Relaxed structures: amorphous Si51Ca22B14Al13 oxide

A learned potential made each cell by melting and quenching, and DFT then relaxed it at 0 K.

A cell of the glass, with its volume free (Al5B5Ca8O61Si19), relaxed in r2SCAN+rVV10:
98
Lattice="10.7774 0 0 0 10.7774 0 0 0 10.7774" pbc="T T T"
Si 2.502 1.935 0.096
O 7.022 3.8 0.305
Si 9.481 7.654 0.273
O 7.779 1.346 0.633
O 9.614 3.45 0.704
Si 8.07 10.363 0.695
O 1.286 2.687 0.799
O 3.521 5.361 0.801
O 8.406 8.68 0.829
Ca 5.437 1.623 0.865
Si 0.349 3.983 0.914
Ca 2.025 7.325 0.918
O 3.199 0.847 1.029
Si 8.166 2.863 1.049
O 5.892 7.566 1.229
O 9.613 10.682 1.254
O 6.537 10.2 1.48
O 10.325 7.101 1.56
Ca 7.179 5.821 1.793
O 1.267 9.618 1.943
Si 5.589 8.93 2.012
O 3.957 9.12 1.988
Al 2.807 10.432 2.216
O 0.543 4.61 2.405
Al 3.79 4.821 2.46
Si 10.583 10.187 2.468
O 7.791 3.234 2.57
O 3.245 3.188 2.742
O 5.478 4.759 2.842
Si 9.834 7.372 3.146
O 2.668 5.959 3.299
O 9.841 8.974 3.293
O 0.016 0.638 3.454
O 8.449 6.65 3.481
O 5.418 1.947 3.552
Al 6.372 3.454 3.555
O 5.936 9.039 3.618
O 3.208 0.549 3.656
Si 1.166 5.378 3.689
Si 3.739 2.057 3.763
O 0.281 6.708 3.985
B 6.285 8.228 4.733
O 8.452 1.646 4.915
O 5.655 7.058 4.942
Ca 3.395 7.852 4.949
Ca 6.264 0.138 5.004
Al 10.108 0.927 5.001
O 1.237 4.506 5.024
O 7.063 3.977 5.066
O 3.49 2.63 5.26
O 7.278 8.752 5.51
Ca 7.641 6.211 5.636
Si 8.293 3.089 5.658
O 9.511 4.177 5.74
O 1.599 8.854 5.656
O 0.281 2.119 5.799
O 9.941 10.213 5.933
O 4.608 9.639 6.002
Si 0.31 3.679 6.093
B 3.959 2.186 6.446
O 5.346 2.175 6.594
Si 0.499 9.5 6.572
O 7.901 2.706 7.173
O 3.132 1.752 7.404
Ca 8.338 9.22 7.374
O 3.617 7.676 7.525
Si 4.32 9.188 7.487
O 1.034 10.712 7.532
O 0.72 4.038 7.578
O 10.486 8.398 7.569
O 6.786 0.483 7.746
Si 6.526 2.116 7.721
O 7.717 7.05 7.97
Si 2.337 0.583 8.178
O 5.731 9.073 8.4
O 3.354 10.119 8.354
O 10.111 6.133 8.481
O 1.469 6.954 8.454
B 0.06 7.473 8.589
B 2.804 7.413 8.661
Al 1.138 5.135 8.826
O 7.716 4.626 8.917
Si 8.514 6.007 8.898
O 2.903 4.899 8.976
O 6.178 2.792 9.112
Si 6.291 10.472 9.126
O 1.895 1.249 9.562
B 6.636 4.043 9.687
O 5.431 4.967 9.792
Ca 5.614 7.252 9.794
O 7.735 10.131 9.802
O 3.304 7.619 9.875
O 10.603 8.023 9.941
O 5.198 0.372 9.967
Si 3.868 4.561 10.185
O 8.483 6.455 10.502
O 3.763 2.964 10.569
O 0.716 5.077 10.565

A cell of the glass, with its volume free (Al5B5Ca8O61Si19), relaxed in r2SCAN+rVV10:
98
Lattice="11.039 0 0 0 11.039 0 0 0 11.039" pbc="T T T"
O 9.389 10.63 0.005
Si 10.672 0.595 0.113
B 2.103 3.257 0.088
Ca 9.46 8.229 0.104
O 3.902 0.645 0.158
O 9.701 4.523 0.697
Si 0.139 5.214 0.71
Ca 7.167 5.576 0.701
O 4.819 5.956 0.91
O 7.265 1.432 0.972
O 2.384 2.86 1.347
Ca 4.049 9.466 1.386
O 0.248 0.714 1.62
Al 3.529 1.54 1.633
O 8.674 7.051 1.806
O 0.762 5.103 2.163
Si 6.556 1.977 2.283
O 2.424 8.173 2.299
O 4.958 2.045 2.375
Ca 2.911 5.875 2.382
O 2.808 0.207 2.471
O 7.078 3.56 2.509
Ca 10.872 2.995 2.605
Si 1.233 0.265 2.876
B 1.413 8.516 3.112
O 0.839 9.784 3.205
Si 8.385 6.827 3.349
O 5.154 9.198 3.354
O 6.987 1.044 3.53
O 6.802 7.075 3.628
O 8.663 5.251 3.719
O 0.98 1.486 3.886
Si 7.906 3.857 3.899
O 0.786 7.585 3.926
O 9.048 2.677 4.012
Si 5.596 7.948 4.238
O 9.146 10.581 4.204
O 3.179 4.568 4.28
O 9.207 7.708 4.394
O 4.438 6.841 4.53
Al 8.415 1.097 4.598
Ca 5.481 10.979 4.873
Si 10.668 7.855 5.042
O 6.886 3.783 5.175
B 9.99 10.433 5.238
Ca 2.248 2.695 5.307
Si 3.573 5.697 5.333
O 10.712 9.368 5.649
O 6.073 8.674 5.697
O 3.661 0.442 5.929
O 2.321 6.509 5.948
O 10.005 0.616 5.987
O 7.332 1.334 6.032
O 10.819 6.794 6.243
O 0.927 4.293 6.376
Si 7.279 2.887 6.494
O 4.331 5.021 6.651
Si 1.031 5.863 6.7
O 8.777 3.418 6.829
Si 5.971 8.045 7.198
B 10.322 0.727 7.318
O 1.969 1.814 7.329
O 6.525 6.478 7.316
Si 2.966 0.561 7.364
O 4.425 7.563 7.536
Si 4.991 6.003 7.75
O 6.382 3.156 7.816
B 9.65 3.154 7.809
O 10.34 1.957 7.916
O 2.161 10.288 7.972
O 10.571 10.651 8.041
O 1.244 5.976 8.317
O 6.531 8.995 8.365
O 4.103 0.855 8.53
Ca 1.18 3.516 8.483
O 9.934 4.009 8.833
Si 0.833 10.147 8.878
O 4.794 5.621 9.307
O 7.59 1.342 9.355
Si 6.711 2.7 9.366
O 0.601 8.652 9.41
Al 1.248 7.052 9.682
Si 4.017 1.62 9.921
O 2.729 2.69 10.02
Si 6.489 8.603 9.983
O 5.283 2.597 10.111
O 0.862 0.099 10.202
O 7.563 3.817 10.199
O 7.519 7.426 10.327
Al 9.284 3.495 10.384
O 4.963 8.122 10.43
Si 4.31 6.592 10.567
O 2.73 6.837 10.566
Al 7.748 0.32 10.786
O 1.152 4.206 10.803
O 6.737 9.95 10.817
O 10.144 2.077 10.878
O 0.062 6.596 10.929

A cell of the glass, with its volume free (Al5B5Ca9O62Si19), relaxed in r2SCAN+rVV10:
100
Lattice="10.9855 0 0 0 10.9855 0 0 0 10.9855" pbc="T T T"
O 0.48 0.653 0.452
Si 8.389 3.04 0.52
O 9.856 3.707 0.492
Si 8.648 7.84 0.46
O 6.523 0.384 0.748
O 2.546 2.478 0.73
O 1.311 4.78 0.81
O 8.76 6.317 0.925
Si 5.764 7.843 0.903
O 4.028 4.684 1.22
O 8.563 1.609 1.253
Si 2.619 3.962 1.344
O 7.352 3.987 1.356
B 7.553 0.732 1.56
O 6.086 6.439 1.688
O 8.961 8.787 1.73
O 4.273 0.73 1.899
O 5.4 9.011 1.942
Si 0.648 0.449 2.021
Al 7.631 5.594 1.984
Al 5.687 10.736 2.321
O 2.149 10.793 2.405
B 3.188 0.743 2.681
O 7.386 0.216 2.839
O 0.552 1.891 2.785
O 10.571 10.487 2.759
O 0.184 7.858 2.939
O 2.389 3.898 2.991
Si 9.998 8.982 2.967
Ca 3.481 8.803 3.345
Ca 4.364 5.387 3.374
O 2.537 6.759 3.459
Si 1.688 2.605 3.694
O 7.983 5.836 3.664
O 2.941 1.561 3.788
Si 1.042 6.961 4.039
O 4.932 10.453 3.981
O 0.245 5.555 4.333
O 5.101 7.349 4.435
O 9.23 9.039 4.378
Ca 8.449 0.324 4.83
Ca 7.328 7.964 4.798
O 6.613 3.96 4.868
O 0.925 3.112 5.01
Si 7.937 4.85 4.958
O 9.316 3.981 5.105
O 6.268 1.318 5.365
Si 10.894 4.35 5.353
O 1.094 7.746 5.438
Si 5.533 10.876 5.414
B 4.45 7.432 5.611
O 6.718 9.865 5.833
O 3.735 8.612 5.881
Al 6.199 2.848 6.181
O 7.758 5.925 6.175
O 9.851 0.128 6.493
O 4.381 6.358 6.466
Ca 10.451 8.917 6.493
O 4.335 10.806 6.551
B 3.493 9.743 6.654
O 4.625 3.192 6.774
O 0.215 4.653 6.917
O 8.35 8.229 7.13
Ca 1.894 6.551 7.265
O 7.473 2.917 7.383
O 2.361 9.799 7.401
O 0.679 1.848 7.484
Si 7.726 6.813 7.539
Si 10.498 0.791 7.795
B 4.856 6.503 7.88
O 6.17 7.188 7.925
Al 1.034 3.456 7.95
O 2.579 4.257 8.004
O 0.029 7.432 8.05
Si 4.148 3.816 8.168
Ca 6.788 9.628 8.19
O 4.981 5.222 8.518
O 3.782 7.314 8.503
O 0.241 10.505 8.623
O 9.349 1.488 8.721
Si 7.786 1.997 8.671
O 8.615 6.148 8.712
O 6.77 0.768 8.774
Si 1.835 10.263 8.896
Si 10.057 6.847 9.159
O 4.834 9.648 9.356
O 2.479 0.646 9.497
O 4.496 2.961 9.486
Si 3.861 8.43 9.687
O 0.748 3.168 9.757
O 10.857 5.615 9.843
O 2.314 9.007 9.85
O 7.657 2.962 10.044
Ca 4.887 0.833 10.145
O 9.64 8.053 10.195
Al 1.543 1.701 10.542
Ca 5.616 4.52 10.67
Si 0.153 4.359 10.77
O 4.434 7.592 10.983
O 7.095 8.187 10.981

A cell of the glass, with its volume free (Al4B6Ca8O61Si19), relaxed in r2SCAN+rVV10:
98
Lattice="11.3116 0 0 0 11.3116 0 0 0 11.3116" pbc="T T T"
O 5.042 3.912 0.028
O 2.469 0.274 0.357
Si 3.772 4.823 0.436
O 3.367 8.094 0.434
O 7.224 2.646 0.58
Si 1.062 1.006 0.675
O 7.172 5.329 0.79
B 10.79 10.094 0.825
O 4.993 10.723 0.766
O 2.7 4.03 1.331
O 4.338 6.072 1.258
Si 10.227 4.224 1.375
O 0.034 11.258 1.398
B 3.668 7.254 1.511
O 9.728 9.593 1.592
O 9.61 2.742 1.71
B 7.898 5.784 1.842
B 4.922 9.936 1.933
O 1.208 2.026 1.962
Si 8.05 2.273 1.964
O 9.216 5.376 2.034
O 5.899 8.938 1.983
O 7.811 0.703 2.094
Si 1.609 3.539 2.383
O 0.21 4.431 2.379
O 7.372 6.727 2.661
O 3.311 7.547 2.752
O 4.02 10.173 2.88
O 7.46 3.302 3.073
Si 6.718 8.125 3.12
Si 9.574 9.298 3.168
O 10.431 7.939 3.496
O 7.981 9.076 3.479
O 1.195 9.184 3.548
Ca 11.034 0.888 3.635
Al 2.943 9.009 3.626
O 2.05 3.578 3.911
B 0.508 8.061 3.873
Ca 10.414 5.686 4.257
O 9.887 10.381 4.311
Ca 7.73 0.086 4.481
O 9.126 1.9 4.517
O 5.893 7.97 4.478
Si 7.999 3.037 4.627
O 0.947 7.004 4.572
O 1.568 1.042 4.703
O 3.981 2.257 4.956
Si 2.352 2.363 5.01
O 8.53 4.471 5.15
O 6.657 2.261 5.238
O 3.452 8.712 5.308
Si 4.888 8.101 5.736
Si 5.205 2.487 5.978
O 9.527 6.686 6.099
O 4.471 6.564 6.184
O 1.801 3.034 6.393
O 7.646 10.35 6.4
O 5.149 4.033 6.457
Ca 2.091 7.079 6.463
Ca 9.448 8.987 6.5
O 0.319 5.284 6.717
Al 8.396 5.105 6.839
Si 5.38 5.491 7.036
O 5.549 8.85 6.982
O 6.895 5.995 7.069
O 5.024 1.439 7.155
O 8.006 3.477 7.449
Si 1.279 4.114 7.437
Si 10.53 6.388 7.378
Si 6.87 9.624 7.628
O 2.599 5.008 7.791
O 0.014 7.744 7.765
O 7.937 8.557 8.215
O 9.451 5.618 8.293
O 4.909 5.648 8.606
Al 5.572 0.879 8.651
O 0.55 3.56 8.697
O 2.783 7.36 8.717
O 6.333 10.622 8.785
Si 7.949 2.994 8.96
Si 3.321 5.889 8.964
O 6.892 1.81 9.294
Ca 7.017 6.843 9.322
O 9.316 2.504 9.613
Ca 1.303 8.656 9.702
O 7.261 4.297 9.812
O 4.518 0.881 10.048
Al 10.894 3.06 10.016
O 3.553 9.692 10.122
O 5.324 7.954 10.278
O 2.985 5.284 10.416
O 0.46 1.748 10.743
B 4.195 8.483 10.653
Si 3.814 11.085 10.948
O 11.194 9.581 11
Ca 6.989 0.349 11.153
O 10.644 4.378 11.18
Si 6.642 4.033 11.28

A cell of the glass, with its volume free (Al5B5Ca8O61Si19), relaxed in r2SCAN+rVV10:
98
Lattice="11.3433 0 0 0 11.3433 0 0 0 11.3433" pbc="T T T"
O 1.618 3.618 0.026
O 3.268 0.348 0.314
O 1.867 8.366 0.302
O 4.146 3.747 0.612
O 6.433 5.511 0.578
Si 8.037 5.63 0.738
O 8.306 7.21 0.73
O 2.52 5.898 0.886
Ca 5.841 7.922 0.858
Si 2.707 4.238 1.075
Al 8.819 8.871 1.06
O 10.229 3.165 1.165
O 6.736 2.006 1.314
B 1.845 8.867 1.585
O 5.058 10.347 1.695
Si 3.591 11.137 1.806
O 10.317 8.816 1.909
O 7.39 9.378 1.972
O 2.484 9.945 2.039
O 8.408 4.819 2.122
B 11.106 7.865 2.401
Si 9.417 3.583 2.492
O 1.137 8.096 2.522
O 4.513 7.393 2.552
O 2.529 4.083 2.655
O 10.685 6.616 2.793
Si 6.276 10.233 2.79
O 3.617 0.88 2.935
Si 6.956 1.891 2.924
O 8.54 2.385 3.161
Ca 2.487 6.312 3.203
O 6.859 0.3 3.318
O 10.342 4.14 3.687
O 6.091 2.832 3.87
Ca 3.777 2.728 4.029
Si 4.899 7.871 4.032
O 5.701 9.316 4.028
Si 10.598 5.708 4.146
O 0.792 5.728 4.712
O 5.884 6.762 4.734
O 3.472 7.814 4.867
Ca 7.933 4.103 5.113
O 9.384 6.144 5.08
O 2.201 4.013 5.8
B 1.235 5.079 5.949
Ca 8.917 8.028 6.198
Si 5.983 6.357 6.335
O 9.97 10.131 6.255
O 9.44 2.999 6.426
B 10.752 3.251 6.54
Al 3.082 7.307 6.495
O 6.715 4.993 6.578
O 0.274 2.13 6.672
O 11.32 4.531 6.652
O 3.566 2.112 6.791
O 1.808 6.114 6.818
Al 1.904 2.718 6.948
O 4.471 6.325 6.935
O 6.748 7.664 6.968
Ca 9.683 0.845 7.076
O 1.189 10.203 7.105
O 3.702 10.913 7.226
Si 11.051 9.575 7.326
O 10.93 7.981 7.354
Si 4.256 0.996 7.743
O 5.89 0.97 7.848
O 3.006 8.429 7.774
Si 2.589 9.946 7.904
Ca 3.338 4.919 8.214
Ca 0.107 6.145 8.36
O 1.777 3.356 8.639
Al 6.769 8.356 8.558
O 8.496 8.632 8.649
O 8.23 11.245 8.695
O 5.981 9.866 8.847
O 10.58 10.269 8.784
Si 6.593 11.326 8.962
O 3.723 1.268 9.261
Si 9.096 9.951 9.38
O 2.412 10.368 9.469
O 1.826 6.342 9.716
O 4.766 5.398 9.772
O 6.179 7.317 9.798
O 10.835 3.297 9.908
Si 1.083 2.892 10.044
B 4.991 6.721 9.995
Si 2.666 0.446 10.195
O 1.264 1.29 10.185
O 6.317 3.13 10.284
O 6.484 0.527 10.481
O 4.054 7.452 10.715
O 8.623 2.106 10.755
O 8.91 4.818 10.927
Si 9.628 3.344 10.998
Al 5.439 4.366 11.046
Si 2.478 6.995 11.005
O 8.956 9.835 10.958
Si 7.014 1.937 11.063

A cell of the glass, with its volume free (Al5B5Ca8O61Si19), relaxed in r2SCAN+rVV10:
98
Lattice="11.1479 0 0 0 11.1479 0 0 0 11.1479" pbc="T T T"
O 6.184 2.616 0.137
Si 0.516 8.415 0.152
Si 9.73 0.914 0.331
Al 6.753 0.973 0.333
Ca 9.307 5.536 0.26
Si 2.806 2.179 0.523
O 2.006 0.783 0.84
O 0.235 7 0.932
O 8.318 1.077 1.025
O 7.392 5.773 1.1
O 1.14 9.476 1.178
O 5.717 11.064 1.309
Al 6.753 7.337 1.363
Ca 5.666 4.422 1.54
O 4.997 7.106 1.502
O 10.638 0.325 1.562
Si 1.047 11.001 1.709
O 3.591 2.824 1.752
O 9.775 4.246 2.309
Si 0.97 6.593 2.343
O 2.487 7.058 2.29
O 0.924 4.976 2.501
B 5.139 11.083 2.549
B 11.121 3.939 2.629
O 3.859 10.769 2.735
Si 4.041 6.841 2.77
O 7.337 8.174 2.772
O 0.451 2.798 3.093
O 1.202 11.071 3.31
O 4.225 5.333 3.351
Ca 2.672 3.58 3.542
O 7.143 4.264 3.474
O 0.122 7.273 3.524
Si 8.713 4.329 3.632
O 5.902 0.327 3.704
Ca 10.413 1.098 3.934
O 4.349 7.971 3.902
Al 2.784 11.057 4.065
O 9.409 5.587 4.445
Si 7.483 8.014 4.371
O 9.206 3.05 4.524
Si 10.169 6.989 4.681
O 9.112 8.188 4.726
O 2.966 1.508 4.756
Si 6.722 10.924 4.943
O 8.144 0.648 5.108
O 6.874 6.777 5.111
O 6.882 9.389 5.08
Ca 5.659 5.037 5.247
O 2.858 9.789 5.205
Si 3.589 8.378 5.266
O 2.526 7.121 5.487
O 4.347 3.294 6.125
O 11.02 6.885 6.081
Si 3.217 2.179 6.205
Al 9.472 2.871 6.197
B 7.629 1.23 6.276
O 10.825 1.682 6.293
O 6.428 0.516 6.547
O 1.896 3.147 6.539
O 4.631 8.492 6.495
Si 1.424 6.97 6.661
O 8.07 2.232 6.998
O 10.48 3.963 7.104
Si 0.486 2.765 7.23
O 3.1 1.042 7.361
O 4.919 6.039 7.375
O 1.46 8.371 7.499
O 1.583 5.779 7.697
Si 5.001 7.569 7.772
Ca 3.514 4.593 8.167
B 3.374 11.128 8.176
Ca 10.39 5.88 8.261
Al 5.964 0.751 8.413
O 4.646 10.759 8.444
O 6.369 8.062 8.503
O 5.558 2.414 8.636
O 0.721 2.462 8.791
Si 2.328 8.744 8.8
O 2.385 10.371 8.787
O 3.823 8.067 8.9
O 8.554 9.272 9.141
O 8.579 6.622 9.431
Si 7.655 7.924 9.517
O 6.661 0.19 9.911
O 10.849 4.645 10.016
B 9.494 9.73 10.001
Si 5.058 2.869 10.116
O 1.562 8.19 10.108
Si 0.323 3.193 10.211
O 4.513 4.355 10.191
O 9.744 11.052 10.203
O 3.825 1.782 10.454
Ca 5.193 9.649 10.494
O 10.218 8.789 10.716
O 10.339 2.305 10.966
O 6.978 8.256 10.984
O 1.666 3.214 11.106
